Relaxed structures from a DFT study of the aqueous equilibrium [Ge(OH)3(H2O)2]⁺ ⇌ [Ge(OH)4] + H2O + H⁺

They can include metastable forms and fragments. Learned potentials proposed many of the starting structures.

A dissolved species (1 Ge, 7 H and 5 O atoms, charge +1, singlet), relaxed in B3LYP-D4 in a continuum of water:
13
pbc="F F F"
Ge -0.076 -0.026 0.032
O 0.922 1.299 0.654
O -1.762 0.255 -0.426
O -0.795 -0.603 1.831
O 0.598 -1.66 -0.084
O 0.577 0.55 -1.819
H 0.882 1.369 1.622
H -1.848 0.77 -1.245
H -0.145 -0.923 2.484
H -1.376 0.03 2.293
H 1.157 -1.774 -0.87
H 0.333 -0.023 -2.569
H 1.531 0.735 -1.904

A dissolved species (1 Ge, 9 H and 6 O atoms, charge +1, singlet), relaxed in B3LYP-D4 in a continuum of water:
16
pbc="F F F"
Ge 0.077 -0.114 0.202
O 0.417 -1.348 1.485
O -1.726 -0.177 0.04
O -0.196 1.351 -1.277
O 1.801 0.35 -0.069
O -0.133 1.433 1.538
O 0.208 -1.433 -1.383
H -0.379 -1.784 1.825
H -2.125 -0.761 0.703
H 0.53 1.417 -1.92
H -1.017 1.246 -1.789
H 2.374 -0.18 0.508
H -0.948 1.956 1.43
H 0.608 2.066 1.547
H -0.525 -2.074 -1.427
H 1.034 -1.949 -1.415

A dissolved species (1 Ge, 7 H and 5 O atoms, charge +1, singlet), relaxed in B3LYP-D4 in a continuum of water:
13
pbc="F F F"
Ge 0.018 0.039 -0.065
O -0.007 1.784 -1.089
O -1.577 0.504 0.545
O 1.466 0.576 0.802
O 0.066 -1.766 0.898
O 0.179 -0.902 -1.555
H 1.887 -0.139 1.307
H -1.938 -0.145 1.171
H 0.033 -0.366 -2.352
H -0.522 -2.46 0.546
H -0.403 2.549 -0.631
H 0.852 2.082 -1.444
H -0.054 -1.756 1.865

A dissolved species with 12 outer waters (1 Ge, 31 H and 17 O atoms, charge +1, singlet), relaxed in B3LYP-D4 in a continuum of water:
49
pbc="F F F"
Ge -0.129 1.004 0.985
O 0.182 0.617 -0.736
O -1.791 0.774 1.588
O -0.593 2.952 0.484
O 1.154 1.697 1.997
O 0.267 -0.829 1.499
H 1.208 -1.151 1.296
H -0.882 3.013 -0.471
H 0.182 3.573 0.615
H -0.193 1.286 -1.353
H -2.294 1.619 1.705
H -0.371 -1.525 1.087
H 1.789 1.045 2.404
O -1.31 -2.56 0.458
H -2.022 -2.023 0.044
H -0.825 -3.015 -0.273
O 1.565 -2.41 -3.184
H 1.947 -1.673 -2.646
H 0.98 -1.977 -3.825
O 2.234 -4.325 0.516
H 1.497 -4.259 -0.14
H 1.845 -4.762 1.289
O 0.249 -3.9 -1.35
H -0.133 -4.674 -1.791
H 0.687 -3.367 -2.068
O 2.673 -1.676 0.957
H 2.787 -1.29 0.055
H 2.575 -2.655 0.833
O -3.23 -0.65 -0.26
H -2.795 -0.12 0.454
H -4.093 -0.907 0.1
O -3.094 3.159 1.924
H -2.399 3.594 1.399
H -3.904 3.264 1.401
O -3.509 1.191 -2.299
H -3.457 0.522 -1.571
H -4.318 1.694 -2.122
O 3.051 0.083 3.037
H 3.051 -0.648 2.378
H 2.805 -0.333 3.877
O 1.595 4.272 1.198
H 1.76 3.388 1.598
H 2.278 4.378 0.518
O -1.237 2.59 -2.044
H -1.051 3.144 -2.816
H -2.114 2.143 -2.198
O 2.525 -0.478 -1.498
H 3.158 0.189 -1.804
H 1.701 0.016 -1.248

A dissolved species with 12 outer waters (1 Ge, 31 H and 17 O atoms, charge +1, singlet), relaxed in B3LYP-D4 in a continuum of water:
49
pbc="F F F"
Ge 0.484 0.072 -0.469
O 0.643 0.525 -2.181
O -1.128 -0.456 0.124
O 0.156 1.977 0.027
O 1.864 0.129 0.664
O 0.884 -1.793 -0.978
H 0.337 -2.156 -1.754
H -0.644 2.366 -0.467
H -0.025 2.131 1.002
H 1.161 1.371 -2.292
H -1.697 0.276 0.483
H 0.865 -2.475 -0.242
H 2.409 -0.705 0.724
O 3.338 -2.086 1.056
H 2.605 -2.727 1.188
H 3.775 -2.013 1.918
O -1.919 1.01 -3.195
H -2.384 0.212 -2.865
H -0.979 0.83 -2.962
O 0.958 -3.48 1.059
H 0.251 -3.112 1.648
H 0.748 -4.415 0.916
O -0.566 -2.652 -2.957
H -0.644 -3.617 -2.985
H -1.454 -2.318 -2.674
O -0.534 2.233 2.58
H -0.308 3.019 3.101
H -0.055 1.462 2.993
O 0.833 0.034 3.287
H 1.304 0.078 2.426
H 0.201 -0.705 3.156
O 2.215 2.7 -2.436
H 1.727 3.531 -2.328
H 2.737 2.598 -1.601
O -0.872 -2.011 2.384
H -1.093 -1.494 1.572
H -1.714 -2.329 2.743
O -2.726 -1.375 -1.922
H -3.563 -1.768 -1.632
H -2.241 -1.112 -1.103
O -2.766 1.438 1.203
H -3.521 1.098 1.706
H -2.131 1.797 1.864
O -2.026 2.819 -1.127
H -2.099 2.2 -1.897
H -2.574 2.419 -0.422
O 3.595 2.155 -0.117
H 3.006 1.451 0.243
H 3.565 2.868 0.539

A dissolved species with 12 outer waters (1 Ge, 33 H and 18 O atoms, charge +1, singlet), relaxed in B3LYP-D4 in a continuum of water:
52
pbc="F F F"
Ge -0.18 0.447 -0.678
O -0.16 -0.236 1.045
O -2.012 0.678 -0.777
O -0.227 1.214 -2.547
O 1.638 0.368 -0.904
O 0.052 2.326 -0.06
O -0.404 -1.343 -1.528
H -0.962 0.026 1.55
H -2.431 0.495 0.085
H 0.577 0.982 -3.092
H -1.044 0.936 -3.052
H 2.04 -0.359 -0.393
H -0.706 2.704 0.473
H 0.891 2.469 0.485
H -0.926 -2.011 -0.986
H 0.448 -1.805 -1.805
O 2.166 0.567 -3.526
H 2.213 0.368 -2.556
H 2.2 -0.298 -3.964
O 1.501 -2.074 4.136
H 1.738 -1.229 3.692
H 0.86 -1.827 4.82
O 1.823 -2.58 -2.191
H 2.308 -2.471 -1.336
H 1.683 -3.534 -2.286
O -3.244 3.095 -1.141
H -2.804 3.626 -1.821
H -2.765 2.229 -1.14
O 0.536 -2.774 1.588
H 0.24 -1.846 1.39
H 0.758 -2.743 2.544
O 2.114 0.127 2.452
H 2.723 -0.393 1.899
H 1.248 0.031 1.97
O -1.646 -3.158 -0.055
H -0.949 -3.284 0.628
H -1.724 -4.012 -0.508
O 2.816 -1.996 0.293
H 3.646 -2.381 0.613
H 2.09 -2.409 0.827
O -2.554 0.723 2.038
H -3.084 0.517 2.821
H -2.477 1.703 1.993
O -2.045 3.317 1.272
H -1.975 4.183 1.703
H -2.595 3.446 0.457
O -2.624 0.465 -3.448
H -2.747 0.336 -2.482
H -2.655 -0.425 -3.832
O 2.227 2.668 1.388
H 2.29 1.804 1.867
H 2.112 3.338 2.079

A dissolved species with 12 outer waters (1 Ge, 33 H and 18 O atoms, charge +1, singlet), relaxed in B3LYP-D4 in a continuum of water:
52
pbc="F F F"
Ge 0.399 -0.378 -0.406
O 0.867 -1.13 1.231
O -1.4 -0.724 -0.276
O -0.046 0.338 -2.201
O 2.114 0.137 -0.782
O 0.054 1.41 0.438
O 0.73 -2.112 -1.393
H 0.076 -1.339 1.773
H -1.637 -1.039 0.618
H 0.669 0.894 -2.615
H -0.949 0.771 -2.385
H 2.805 -0.384 -0.321
H -0.646 2.011 0.036
H 0.873 1.948 0.691
H -0.062 -2.561 -1.828
H 1.219 -2.771 -0.84
O 2.166 2.623 1.369
H 2.819 2.885 0.702
H 2.538 1.801 1.791
O -1.947 2.905 -0.43
H -1.753 3.835 -0.623
H -2.544 2.91 0.367
O -1.281 -3.196 -2.697
H -1.574 -4.055 -2.355
H -2.055 -2.592 -2.582
O 2.881 0.237 2.47
H 3.6 -0.159 1.94
H 2.086 -0.238 2.117
O 2.252 -3.304 0.525
H 2.118 -4.138 1
H 1.736 -2.61 1.014
O -3.164 -1.241 -2.163
H -2.559 -1.059 -1.387
H -4.008 -1.526 -1.782
O 2.186 1.602 -2.992
H 2.209 2.549 -2.789
H 2.423 1.144 -2.144
O 4.202 -1.325 0.461
H 3.735 -2.189 0.481
H 4.995 -1.463 -0.078
O -3.381 2.775 1.852
H -4.174 2.221 1.797
H -2.72 2.235 2.348
O -2.357 1.399 -2.696
H -2.907 0.601 -2.544
H -2.428 1.948 -1.88
O -1.632 -1.392 2.455
H -2.008 -2 3.108
H -1.639 -0.492 2.855
O -1.329 1.28 2.93
H -0.736 1.325 2.149
H -0.813 1.631 3.672
